Relaxed structures from a DFT study of cyclo[C(C(C)2)CCC(CH3)(O)CHCH] adsorbed on Ru(10-11)

They can include metastable forms and reference structures, such as a clean host or a free molecule. Learned potentials proposed many of the starting structures, and made any amorphous part.

A slab (C10H5ORu96), relaxed in rev-vdW-DF2 with the first 48 atoms held:
112
Lattice="12.7002 0 0 -2.2867 12.4927 0 0 0 25" pbc="T T F"
Ru -0.196 1.928 6
Ru 6.154 1.928 6
Ru 1.54 4.01 6
Ru 7.89 4.01 6
Ru 3.275 6.092 6
Ru 9.625 6.092 6
Ru -1.339 8.174 6
Ru 5.011 8.174 6
Ru 0.396 10.256 6
Ru 6.746 10.256 6
Ru 2.132 12.338 6
Ru 8.482 12.338 6
Ru 2.401 1.528 6.343
Ru 8.751 1.528 6.343
Ru 4.136 3.61 6.343
Ru 10.486 3.61 6.343
Ru -0.478 5.692 6.343
Ru 5.872 5.692 6.343
Ru 1.257 7.774 6.343
Ru 7.607 7.774 6.343
Ru 2.993 9.856 6.343
Ru 9.343 9.856 6.343
Ru -1.622 11.938 6.343
Ru 4.728 11.938 6.343
Ru 4.419 1.61 8.058
Ru 10.769 1.61 8.058
Ru -0.196 3.692 8.058
Ru 6.154 3.692 8.058
Ru 1.54 5.774 8.058
Ru 7.89 5.774 8.058
Ru 3.275 7.856 8.058
Ru 9.625 7.856 8.058
Ru -1.339 9.939 8.058
Ru 5.011 9.939 8.058
Ru 0.396 12.021 8.058
Ru 6.746 12.021 8.058
Ru 0.665 1.21 8.401
Ru 7.015 1.21 8.401
Ru 2.401 3.292 8.401
Ru 8.751 3.292 8.401
Ru 4.136 5.374 8.401
Ru 10.486 5.374 8.401
Ru -0.478 7.456 8.401
Ru 5.872 7.456 8.401
Ru 1.257 9.539 8.401
Ru 7.607 9.539 8.401
Ru 2.993 11.621 8.401
Ru 9.343 11.621 8.401
Ru 9.033 1.248 10.135
Ru 10.814 3.344 10.126
Ru 6.133 5.475 10.134
Ru 1.538 7.547 10.147
Ru 7.881 7.556 10.133
Ru 9.618 9.62 10.138
Ru 5.013 11.7 10.133
Ru 2.664 1.313 10.171
Ru 4.387 3.392 10.16
Ru -0.181 5.475 10.165
Ru 3.268 9.632 10.157
Ru -1.344 11.715 10.153
Ru 6.974 2.978 10.443
Ru 8.735 5.078 10.427
Ru 7.592 11.266 10.425
Ru 5.274 0.918 10.508
Ru 11.611 0.874 10.464
Ru 0.663 3 10.499
Ru 2.391 5.072 10.489
Ru 4.12 7.152 10.487
Ru 10.477 7.168 10.469
Ru -0.485 9.248 10.48
Ru 5.866 9.219 10.483
Ru 1.261 11.328 10.489
Ru 9.019 3.051 12.008
Ru 10.766 5.121 12.049
Ru 6.209 7.191 12.137
Ru -0.166 7.277 12.137
Ru 7.948 9.24 12.129
Ru 1.579 9.305 12.127
Ru 9.659 11.321 12.139
Ru 3.313 11.371 12.147
Ru 0.922 0.991 12.166
Ru 7.291 0.996 12.221
Ru 2.699 3.065 12.169
Ru 4.432 5.133 12.152
Ru 3.52 0.582 12.43
Ru 2.426 6.841 12.427
Ru 4.138 8.913 12.429
Ru -0.466 11.037 12.416
Ru 5.869 11.004 12.41
Ru 9.93 0.458 12.49
Ru 5.294 2.654 12.523
Ru 6.976 4.72 12.47
Ru 0.632 4.805 12.558
Ru 8.774 6.781 12.633
Ru 10.522 8.923 12.55
Ru 11.569 2.676 12.675
C 7.462 2.784 13.398
C 9.847 1.964 13.67
C 10.94 4.225 13.945
C -0.957 5.394 13.913
O -0.981 7.837 13.942
C 8.829 2.955 14.068
C 9.498 4.257 14.213
C 8.867 5.539 14.504
C 11.234 6.648 14.634
C 9.694 6.716 14.591
H 7.901 5.52 15.023
H 9.305 7.539 15.203
C -0.945 6.719 16.067
H 0.155 6.717 16.06
H 11.401 5.849 16.639
H -1.298 7.641 16.552

A slab (C10H5ORu96), relaxed in rev-vdW-DF2 with the first 48 atoms held:
112
Lattice="12.7002 0 0 -2.2867 12.4927 0 0 0 25" pbc="T T F"
Ru -0.196 1.928 6
Ru 6.154 1.928 6
Ru 1.54 4.01 6
Ru 7.89 4.01 6
Ru 3.275 6.092 6
Ru 9.625 6.092 6
Ru -1.339 8.174 6
Ru 5.011 8.174 6
Ru 0.396 10.256 6
Ru 6.746 10.256 6
Ru 2.132 12.338 6
Ru 8.482 12.338 6
Ru 2.401 1.528 6.343
Ru 8.751 1.528 6.343
Ru 4.136 3.61 6.343
Ru 10.486 3.61 6.343
Ru -0.478 5.692 6.343
Ru 5.872 5.692 6.343
Ru 1.257 7.774 6.343
Ru 7.607 7.774 6.343
Ru 2.993 9.856 6.343
Ru 9.343 9.856 6.343
Ru -1.622 11.938 6.343
Ru 4.728 11.938 6.343
Ru 4.419 1.61 8.058
Ru 10.769 1.61 8.058
Ru -0.196 3.692 8.058
Ru 6.154 3.692 8.058
Ru 1.54 5.774 8.058
Ru 7.89 5.774 8.058
Ru 3.275 7.856 8.058
Ru 9.625 7.856 8.058
Ru -1.339 9.939 8.058
Ru 5.011 9.939 8.058
Ru 0.396 12.021 8.058
Ru 6.746 12.021 8.058
Ru 0.665 1.21 8.401
Ru 7.015 1.21 8.401
Ru 2.401 3.292 8.401
Ru 8.751 3.292 8.401
Ru 4.136 5.374 8.401
Ru 10.486 5.374 8.401
Ru -0.478 7.456 8.401
Ru 5.872 7.456 8.401
Ru 1.257 9.539 8.401
Ru 7.607 9.539 8.401
Ru 2.993 11.621 8.401
Ru 9.343 11.621 8.401
Ru 2.659 1.311 10.14
Ru 9.061 1.309 10.106
Ru 4.386 3.388 10.137
Ru 3.299 9.612 10.107
Ru -1.362 11.725 10.124
Ru 10.763 3.381 10.154
Ru -0.193 5.468 10.162
Ru 6.132 5.467 10.156
Ru 1.523 7.522 10.152
Ru 7.875 7.547 10.155
Ru 9.591 9.636 10.155
Ru 5.021 11.697 10.153
Ru 5.261 0.905 10.482
Ru 11.629 0.906 10.484
Ru 0.663 2.988 10.499
Ru 6.999 2.998 10.476
Ru 8.747 5.045 10.498
Ru 2.402 5.06 10.501
Ru 10.46 7.144 10.478
Ru 4.11 7.151 10.49
Ru -0.518 9.224 10.453
Ru 5.875 9.235 10.451
Ru 1.255 11.338 10.455
Ru 7.589 11.335 10.488
Ru 0.983 0.95 12.146
Ru 7.289 0.98 12.061
Ru 10.802 5.111 12.141
Ru -0.212 7.196 12.143
Ru 6.174 7.205 12.137
Ru 1.538 9.294 12.071
Ru 3.329 11.366 12.096
Ru 9.61 11.385 12.143
Ru 2.754 2.984 12.155
Ru 9.065 3.089 12.178
Ru 4.441 5.091 12.165
Ru 7.868 9.305 12.163
Ru 9.919 0.583 12.432
Ru 11.672 2.682 12.427
Ru 0.676 4.759 12.435
Ru 7.005 4.773 12.423
Ru 8.737 6.833 12.431
Ru 10.451 8.899 12.412
Ru 2.363 6.877 12.537
Ru 4.166 8.821 12.467
Ru -0.571 10.919 12.492
Ru 5.333 2.662 12.591
Ru 5.905 11.004 12.631
Ru 3.599 0.409 12.678
C 1.105 10.96 13.491
C 2.577 8.854 13.729
C 5.306 0.138 13.849
C 6.263 1.187 13.848
O 8.651 1.625 13.759
C 2.294 10.287 14.036
C 3.356 11.279 14.263
C 7.582 1.005 14.619
C 4.741 10.963 14.62
C 5.698 12.012 14.656
H 4.947 10.014 15.122
H 6.627 11.832 15.208
H 7.425 2.751 15.86
C 7.634 1.678 15.976
H 8.627 1.549 16.431
H 6.873 1.241 16.64
